Relaxed structures: Imm2 Cu2GeTe3(101) on P63/mmc Ru(0001)

1 cell of Cu2GeTe3(101) on 7 of Ru(0001), with [1-1-1] along [5-4-10]; the film is strained by −1.8% and −1.9% in the plane and +1.5% along its normal. The learned potential PET-MAD placed the film on the substrate, for up to three pairs of terminations. DFT then relaxed up to 6 Å on each side of the interface, with the rest of the substrate held and the rest of the film rigid, and the same atoms of each slab alone.

The interface (8 Cu, 4 Ge, 42 Ru and 12 Te atoms), relaxed in r2SCAN+rVV10:
66
Lattice="-1.3496 7.0126 0 -5.3983 -4.6751 0 0 0 38.4" pbc="T T F"
Ru -5.397 -3.118 7.002
Ru -4.048 -0.78 7.002
Ru -1.349 -0.78 7.002
Ru -5.397 1.557 7.002
Ru -2.698 1.557 7.002
Ru -4.048 3.895 7.002
Ru -1.349 3.895 7.002
Ru -5.398 -1.558 9.054
Ru -2.699 -1.558 9.054
Ru -4.049 0.779 9.054
Ru -1.349 0.78 9.054
Ru -5.398 3.117 9.054
Ru -2.699 3.117 9.054
Ru -1.349 5.455 9.054
Ru -5.399 -3.118 11.206
Ru -4.049 -0.78 11.206
Ru -1.35 -0.78 11.206
Ru -5.399 1.557 11.206
Ru -2.7 1.557 11.206
Ru -4.049 3.895 11.206
Ru -1.35 3.895 11.206
Ru -4.051 0.785 13.344
Ru -1.355 0.777 13.349
Ru -5.401 3.119 13.338
Ru -5.411 -1.558 13.356
Ru -2.702 -1.558 13.362
Ru -2.706 3.119 13.365
Ru -1.354 5.459 13.35
Ru -4.063 -0.766 15.439
Ru -5.41 -3.127 15.462
Ru -1.357 -0.784 15.476
Ru -5.391 1.578 15.453
Ru -2.697 1.553 15.495
Ru -4.07 3.901 15.482
Ru -1.371 3.908 15.49
Ru -5.451 -1.592 17.515
Ru -4.058 0.807 17.538
Ru -1.339 0.799 17.521
Ru -5.413 3.113 17.505
Ru -2.731 -1.554 17.573
Ru -2.698 3.093 17.572
Ru -1.343 5.474 17.551
Ge -2.715 5.127 19.576
Te -4.265 -0.793 19.716
Cu -5.056 1.796 19.693
Cu -1.124 2.147 19.697
Te -0.394 0.089 21.021
Te -3.135 2.99 21.016
Ge -4.684 -0.72 23.143
Cu -0.658 0.096 23.556
Cu -3.371 3.181 23.558
Te -1.564 4.754 24.348
Te -4.258 -3.031 24.379
Te -2.916 0.846 24.363
Cu -4.304 -3.036 26.907
Cu -2.937 0.878 26.892
Ge -1.487 4.729 27.002
Te -2.523 -1.457 27.79
Te -5.105 1.705 27.869
Te -1.119 2.329 27.88
Cu -5.162 1.634 30.418
Cu -1.109 2.432 30.426
Ge -2.427 -1.482 30.531
Te -4.736 -0.684 31.369
Te -0.612 0.13 31.387
Te -3.355 3.135 31.39

The strained slab of Imm2 Cu2GeTe3(101) alone (8 Cu, 4 Ge and 12 Te atoms), relaxed in r2SCAN+rVV10:
24
Lattice="-1.3496 7.0126 0 -5.3983 -4.6751 0 0 0 25.6" pbc="T T F"
Ge -2.533 -1.465 6.816
Cu -5.237 1.674 7.94
Cu -1.202 2.42 7.939
Te -4.723 -0.705 8.234
Te -0.81 0.027 8.204
Te -3.452 3.315 8.211
Cu -0.704 0.09 10.743
Cu -3.408 3.207 10.75
Ge -4.623 -0.738 10.906
Te -1.649 4.78 11.663
Te -4.282 -3.157 11.768
Te -2.855 0.953 11.758
Cu -4.295 -3.049 14.287
Cu -2.927 0.865 14.271
Ge -1.478 4.716 14.381
Te -2.513 -1.47 15.169
Te -5.096 1.692 15.248
Te -1.109 2.317 15.259
Cu -5.152 1.621 17.797
Cu -1.1 2.419 17.805
Ge -2.418 -1.495 17.91
Te -4.726 -0.697 18.748
Te -0.602 0.117 18.766
Te -3.346 3.123 18.769
